Relaxed structures from a DFT study of an O vacancy near the interface of SiO2 on 4H-SiC(1-100)

They can include metastable forms and reference structures, such as a clean host or a free molecule. Learned potentials proposed many of the starting structures, and made any amorphous part.

A periodic cell (C160H8O137Si224, charge +2), relaxed in HSE06:
529
Lattice="12.3112 10.0772 0 -12.3112 10.0772 0 -0.1149 0.7693 25.09" pbc="T T T"
Si -4.695 5.173 0.189
C -4.568 7.077 0.242
C -7.708 7.195 0.16
C 1.462 7.195 0.235
H -9.265 10.021 0.176
H 3.011 10.037 0.189
Si 4.522 15.354 0.179
C 1.491 17.258 0.246
Si -1.577 5.162 0.345
Si 1.454 5.319 0.316
Si 4.544 5.369 0.307
C 7.708 7.053 0.253
C 4.572 7.224 0.254
Si -4.668 15.219 0.301
Si 1.476 15.366 0.326
C -1.624 17.09 0.325
C -1.585 7.057 0.358
Si -1.585 15.206 0.371
C 6.072 14.645 1.046
Si 3.049 2.803 1.105
C -3.162 4.546 1.127
Si -9.256 7.759 1.141
Si -6.159 7.773 1.081
Si 6.158 7.778 1.137
Si 6.093 12.757 1.138
Si 3.024 12.863 1.139
C -6.258 14.654 1.092
Si -0.057 17.831 1.142
Si -3.123 2.7 1.232
Si -0.018 2.653 1.154
C -0.018 4.544 1.163
C 3.033 4.696 1.15
Si 9.198 7.749 1.213
Si -3.109 7.765 1.22
Si -0.055 7.773 1.195
Si 3.005 7.787 1.177
C -9.267 9.629 1.201
C -0.083 9.647 1.207
C 3.032 9.644 1.215
C 9.194 9.647 1.195
C -6.149 9.66 1.179
C -3.127 9.661 1.2
C 6.166 9.652 1.176
Si -0.02 12.728 1.176
Si -6.219 12.757 1.168
C -3.153 14.615 1.206
C -0.022 14.614 1.179
C 3.031 14.756 1.194
C -0.077 19.715 1.196
Si -3.127 12.771 1.269
C 1.543 2.097 1.997
Si -10.809 10.27 2.04
Si -7.724 10.277 2.035
Si 4.588 10.288 2.04
C -7.77 12.183 2.008
C 1.525 12.172 2.046
C 4.551 12.179 2.013
C -1.562 2.082 2.07
Si -4.652 10.267 2.111
Si -1.594 10.267 2.116
Si 1.487 10.285 2.063
Si 7.668 10.27 2.106
Si 10.726 10.262 2.106
C -4.686 12.166 2.091
C -1.566 12.158 2.095
C 7.635 12.163 2.067
Si -6.203 5.214 2.877
Si -3.133 5.215 2.92
Si -0.036 5.207 2.948
Si 6.102 5.226 2.933
C -6.168 7.115 2.866
C -0.032 7.106 2.947
C 3.036 7.146 2.942
C 6.137 7.119 2.905
C -0.044 17.182 2.916
C 3.052 17.216 2.922
Si 3.041 5.265 2.962
C -3.102 7.11 2.961
Si -3.123 15.293 2.965
Si -0.034 15.281 2.955
Si 3.044 15.329 2.957
C -3.114 17.188 2.965
Si -1.568 2.705 3.835
Si 1.518 2.707 3.804
C -4.668 4.595 3.801
C -1.584 4.592 3.813
C 1.511 4.598 3.827
C 4.572 4.603 3.817
Si -4.649 7.735 3.822
Si 7.664 7.742 3.842
Si -7.711 7.751 3.792
Si 1.498 7.754 3.847
Si 4.59 7.762 3.815
C -10.812 9.639 3.814
C -7.717 9.642 3.809
C 1.496 9.639 3.834
C 4.59 9.645 3.816
Si -7.747 12.786 3.809
Si 1.511 12.79 3.83
Si 4.57 12.789 3.808
Si 7.651 12.785 3.832
C -4.671 14.673 3.826
C -1.577 14.67 3.841
C 1.508 14.679 3.846
C 4.585 14.678 3.808
Si -1.566 17.812 3.84
Si 1.503 17.825 3.812
Si -1.567 7.735 3.851
C -4.643 9.624 3.859
C -1.575 9.622 3.867
C 7.666 9.627 3.857
C 10.737 9.623 3.857
Si -4.661 12.783 3.851
Si -1.566 12.783 3.856
Si -0.029 0.186 4.72
C -0.024 2.084 4.696
Si -9.265 10.26 4.698
Si -6.188 10.264 4.715
Si -3.107 10.26 4.747
Si -0.032 10.266 4.739
Si 3.043 10.267 4.714
Si 6.121 10.269 4.72
Si 9.205 10.262 4.739
C -9.272 12.158 4.695
C -6.205 12.16 4.695
C -3.111 12.158 4.728
C -0.027 12.161 4.724
C 3.043 12.161 4.708
C 6.112 12.16 4.694
C 9.202 12.159 4.713
Si -4.652 5.226 5.588
Si -1.574 5.226 5.598
Si 1.506 5.228 5.617
Si 4.583 5.231 5.601
C -7.712 7.124 5.573
C -4.641 7.117 5.593
C -1.561 7.116 5.617
C 1.509 7.121 5.618
C 4.593 7.126 5.589
C 7.668 7.12 5.608
Si -4.651 15.307 5.61
Si -1.567 15.305 5.615
Si 1.506 15.306 5.622
Si 4.59 15.305 5.588
C -1.563 17.195 5.611
C 1.508 17.201 5.596
Si -0.031 2.707 6.476
C -3.106 4.595 6.479
C -0.041 4.596 6.49
C 3.05 4.596 6.495
Si -6.176 7.744 6.474
Si -3.101 7.744 6.496
Si -0.031 7.743 6.515
Si 3.056 7.745 6.498
Si 6.132 7.749 6.488
C -9.262 9.631 6.47
C -6.177 9.632 6.479
C -3.092 9.632 6.511
C -0.026 9.631 6.509
C 3.046 9.632 6.489
C 6.128 9.635 6.488
C 9.214 9.634 6.503
Si -9.27 12.782 6.47
Si -6.188 12.782 6.465
Si -3.098 12.784 6.502
Si -0.03 12.786 6.498
Si 3.043 12.784 6.482
Si 6.123 12.782 6.465
Si 9.209 12.784 6.49
C -6.194 14.671 6.472
C -3.103 14.673 6.492
C -0.037 14.675 6.508
C 3.054 14.675 6.498
C 6.121 14.669 6.466
Si -3.099 17.823 6.499
Si -0.028 17.821 6.5
Si 3.058 17.818 6.476
C -0.027 19.71 6.489
C 1.498 2.079 7.348
Si -7.719 10.259 7.347
C -7.725 12.155 7.322
C 4.588 12.156 7.335
C -1.557 2.089 7.385
Si -10.8 10.262 7.364
Si -4.637 10.264 7.37
Si -1.553 10.267 7.407
Si 1.51 10.264 7.391
Si 4.587 10.262 7.368
Si 7.672 10.266 7.372
Si 10.756 10.268 7.388
C -4.647 12.158 7.351
C -1.556 12.166 7.404
C 1.501 12.157 7.371
C 7.665 12.158 7.352
C -6.161 7.115 8.239
Si -6.185 15.304 8.242
Si 6.125 15.301 8.237
Si -3.1 5.229 8.261
Si -0.044 5.227 8.279
Si 3.058 5.224 8.284
C -3.093 7.121 8.268
C -0.03 7.118 8.294
C 3.066 7.118 8.28
C 6.147 7.119 8.253
Si -3.094 15.306 8.272
Si -0.041 15.302 8.291
Si 3.058 15.299 8.287
C -3.093 17.2 8.271
C -0.03 17.195 8.283
C 3.066 17.193 8.261
Si 1.494 2.697 9.117
C -4.651 4.595 9.098
C 1.497 4.587 9.141
Si -7.684 7.729 9.133
Si -4.63 7.747 9.145
C -10.797 9.627 9.137
C -7.705 9.614 9.106
C -4.622 9.633 9.136
C 4.597 9.616 9.135
C 7.685 9.636 9.14
Si -7.713 12.783 9.075
Si -4.642 12.786 9.119
Si 1.495 12.773 9.144
Si 4.595 12.781 9.091
Si 7.666 12.787 9.121
C -4.65 14.674 9.098
Si 1.523 17.817 9.145
Si -1.552 2.714 9.175
C -1.579 4.605 9.203
C 4.613 4.595 9.169
Si -1.572 7.749 9.186
Si 1.52 7.743 9.165
Si 4.627 7.733 9.156
Si 7.681 7.75 9.153
C -1.539 9.638 9.184
C 1.511 9.628 9.17
C 10.768 9.638 9.162
Si -1.549 12.79 9.193
C -1.574 14.682 9.218
C 1.497 14.663 9.159
C 4.613 14.669 9.172
Si -1.569 17.826 9.179
C -9.253 12.123 9.901
C -6.196 12.147 9.947
C 3.06 12.121 9.934
Si -9.238 10.225 9.987
Si 3.064 10.225 10.035
Si -6.174 10.263 9.978
Si -3.086 10.274 10.037
Si 6.134 10.266 9.994
Si 9.228 10.277 10.026
C 6.114 12.15 9.964
C -3.109 12.157 10.013
C 9.204 12.16 10.007
C -0.004 2.095 10.092
Si -0.005 10.268 10.105
C -0.005 12.174 10.123
Si -0.005 20.347 10.059
Si -4.657 5.234 10.847
Si -4.652 15.312 10.845
Si 1.497 5.233 10.906
C -7.636 7.108 10.917
C -4.622 7.132 10.926
C 1.53 7.123 10.94
C 4.678 7.114 10.944
C 7.692 7.135 10.936
Si 1.493 15.307 10.928
C 1.532 17.198 10.921
Si 4.661 5.221 10.982
Si -1.587 5.257 11.008
C -1.589 7.149 10.989
Si -1.581 15.333 11.024
Si 4.655 15.293 10.985
C -1.584 17.227 10.985
Si -9.26 12.777 11.598
Si 3.046 12.767 11.637
C 3.046 4.586 11.736
C -6.16 9.674 11.74
Si -6.231 12.753 11.698
Si 6.074 12.757 11.719
C -3.181 4.568 11.783
Si 3.121 7.693 11.79
Si -6.129 7.8 11.813
Si -0.021 7.755 11.816
Si 6.194 7.808 11.838
C -9.213 9.564 11.759
C 3.085 9.565 11.83
C -3.078 9.693 11.82
C 6.153 9.68 11.758
C 9.241 9.697 11.809
Si -3.091 12.762 11.782
Si 9.222 12.768 11.777
C -3.179 14.642 11.78
C 3.043 14.656 11.754
Si -0.01 17.838 11.793
Si 3.123 17.767 11.759
C 0.014 19.703 11.849
Si 0.005 2.746 11.905
C -0.03 4.638 11.895
Si -3.128 7.819 11.857
C 0.01 9.619 11.91
Si -0.001 12.827 11.943
C -6.091 14.626 11.856
C 6.216 14.63 11.869
C -0.037 14.728 11.947
Si -3.118 17.899 11.854
C 1.635 2.051 12.644
Si -10.706 10.226 12.648
Si -7.703 10.276 12.624
Si -4.651 10.333 12.642
Si 7.672 10.347 12.636
C -7.782 12.166 12.573
C -4.695 12.195 12.615
C 4.529 12.168 12.621
C 7.621 12.207 12.618
C -1.559 2.08 12.691
Si 4.614 10.278 12.667
Si 10.793 10.287 12.729
C 1.625 12.121 12.691
C -1.571 12.16 12.71
Si 1.592 10.212 12.764
Si -1.539 10.289 12.77
O -3.604 4.937 13.141
O -3.599 15.015 13.136
O 3.285 6.917 13.244
O 3.29 16.996 13.212
O -0.079 7.072 13.31
O -0.054 17.196 13.301
Si 2.997 5.324 13.443
O -5.924 7.492 13.443
O 6.422 7.522 13.475
O -3.336 7.566 13.487
Si -5.134 14.507 13.514
Si 7.171 14.515 13.534
Si 3 15.407 13.455
O -3.307 17.659 13.489
Si 0.097 5.474 13.57
Si 0.092 15.605 13.63
H -1.629 2.461 13.717
H -1.651 12.539 13.738
O 2.146 2.506 13.934
O -4.979 12.895 13.859
O 7.343 12.9 13.869
H -7.665 9.82 14.028
O 2.131 12.621 13.962
H 4.675 9.818 14.069
Si -8.522 12.845 14.111
O 1.566 5.226 14.177
O -10.479 9.732 14.177
O -4.7 9.73 14.156
O 7.653 9.764 14.157
Si 3.771 12.852 14.165
O 1.575 15.341 14.202
O 4.006 4.394 14.322
Si -4.653 8.106 14.296
Si 7.703 8.143 14.308
O 1.789 9.739 14.326
O -1.473 9.804 14.329
O 10.912 9.771 14.285
O 4.007 14.48 14.347
O -0.919 4.97 14.725
O -5.626 5.069 14.915
O -5.623 15.15 14.879
O -0.906 15.245 14.852
O 4.172 12.139 15.539
O -8.036 12.161 15.47
Si -10.359 9.019 15.61
O 2.98 17.843 15.711
O 2.797 7.701 15.846
Si 1.782 8.979 15.766
Si -0.949 19.416 15.763
O -4.651 7.851 15.892
O 7.773 7.952 15.92
Si -1.093 9.445 15.856
O 0.437 18.616 15.925
O 0.237 8.512 15.98
Si -1 4.706 16.303
O 5.125 6.418 16.395
Si -0.937 14.816 16.41
Si -6.171 15.241 16.386
Si 6.168 15.154 16.446
O -1.435 3.142 16.544
O -1.261 13.234 16.472
O -2.066 18.548 16.506
O -7.162 6.334 16.582
O -2.367 8.817 16.594
O 11.545 10.702 16.633
O -9.865 10.131 16.693
O -0.689 10.759 16.673
O -2.155 5.61 16.946
Si -8.233 7.487 16.882
Si 4.042 7.484 16.874
Si -8.072 12.873 16.917
O 0.443 4.878 17.049
O 2.296 9.947 16.99
Si 4.233 12.837 16.997
O 5.554 13.762 17.011
O -6.861 13.915 17.011
O 2.869 3.647 17.091
Si 8.764 8.441 17.123
Si -3.828 8.476 17.171
O -7.576 8.967 17.194
O 4.689 8.967 17.15
O 3.04 13.909 17.207
O 0.508 15.037 17.154
O -2.142 15.562 17.185
O -4.815 5.194 17.338
O -4.872 15.427 17.285
Si -0.714 1.993 17.386
Si -0.56 12.136 17.426
O 8.476 10.067 17.579
Si -8.614 10.122 17.736
O 0.977 12.531 17.706
Si 1.48 3.903 17.827
O 0.706 2.458 17.949
Si -3.431 5.7 17.936
O -4.593 9.737 17.887
Si 3.662 10.013 17.892
O -8.003 11.611 17.936
Si 1.578 14.025 17.864
O 4.194 11.549 18.014
Si -3.503 15.709 18.046
O 3.225 17.182 18.212
O 3.445 6.948 18.295
O -3.645 7.271 18.267
O -3.593 17.365 18.292
Si 9.037 10.954 18.82
O 10.683 11.822 18.815
O -1.237 12.145 18.881
O -3.099 4.687 19.175
O -9.146 9.599 19.177
O -3.492 14.568 19.233
O 1.793 4.455 19.312
O 3.461 9.318 19.382
Si -4.402 10.263 19.438
O 8.212 12.247 19.379
O 1.804 14.434 19.408
Si 3.073 7.745 19.645
Si -9.049 8.016 19.553
O -2.856 9.817 19.638
O 9.546 9.76 19.723
O -4.479 11.917 19.703
O 1.499 7.694 19.938
Si -3.582 3.557 20.22
O -7.6 7.758 20.204
Si -3.757 13.319 20.284
O -5.441 9.382 20.376
O 1.971 17.717 20.424
Si -1.063 2.086 20.509
O -1.003 8.046 20.53
Si -1.016 12.192 20.479
O -0.726 18.181 20.469
O 0.214 3.006 20.714
Si 1.135 4.355 20.775
Si -1.837 9.414 20.806
O 3.767 6.893 20.878
Si 1.194 14.386 20.896
Si -1.724 19.39 20.87
O -2.33 2.904 21.033
Si 0.361 7.324 21.011
Si -6.276 8.127 21.045
O -0.831 10.67 21.017
O -2.39 12.846 21.002
O 0.209 13.106 20.99
O 0.268 5.688 21.076
O 11.461 10.692 21.094
O 0.368 15.78 21.117
Si 0.562 17.385 21.123
O -5.404 6.764 21.22
O -4.451 4.331 21.346
O -4.518 14.048 21.531
O 6.104 5.804 21.66
O 2.321 4.122 21.89
O 9.506 8.979 21.993
O -2.84 9.168 22.042
O 2.417 14.193 21.971
Si -4.519 5.772 22.149
Si 4.78 6.576 22.077
O -3.592 16.595 22.151
O -3.094 6.557 22.347
Si -4.757 15.447 22.292
O 0.731 7.887 22.47
O -6.822 8.412 22.529
O 0.606 17.965 22.617
O 5.227 7.973 22.697
Si -3.229 17.93 23.044
Si -2.998 7.999 23.11
O -9.378 8.973 23.119
O 2.903 9.059 23.205
Si 2.673 4.56 23.399
O 4.04 5.654 23.402
Si 2.733 14.575 23.511
Si 1.356 8.804 23.633
Si -7.843 8.951 23.631
O -4.991 5.514 23.69
Si 4.419 8.924 23.717
O -11.546 10.299 23.691
O 0.686 10.29 23.668
O 5.098 10.392 23.672
Si 1.416 18.866 23.663
O -7.374 10.521 23.775
O 4.081 15.491 23.763
O 1.447 5.473 23.887
O 7.769 8.218 23.949
O 10.507 10.931 23.906
O -4.683 11.006 23.887
O -1.845 10.979 23.918
O 7.683 10.975 23.873
O -4.913 15.341 23.897
O 1.451 15.491 23.921
H -1.636 5.523 24.02
O -1.675 8.163 24.043
O -4.354 8.28 23.977
O -1.907 18.051 23.994
H -1.713 15.527 24.052
O 2.988 3.408 24.501
Si -0.319 1.037 24.581
Si -0.359 11.127 24.584
Si -6.154 11.206 24.582
Si 6.209 11.166 24.564
Si -3.263 11.306 24.631
Si 9.092 11.282 24.628
O 2.856 13.333 24.586
O -0.074 2.658 24.757
O -0.096 12.737 24.786
O -6.37 12.817 24.771
O 5.952 12.765 24.753
O 9.103 12.903 24.822
O -3.242 12.923 24.852
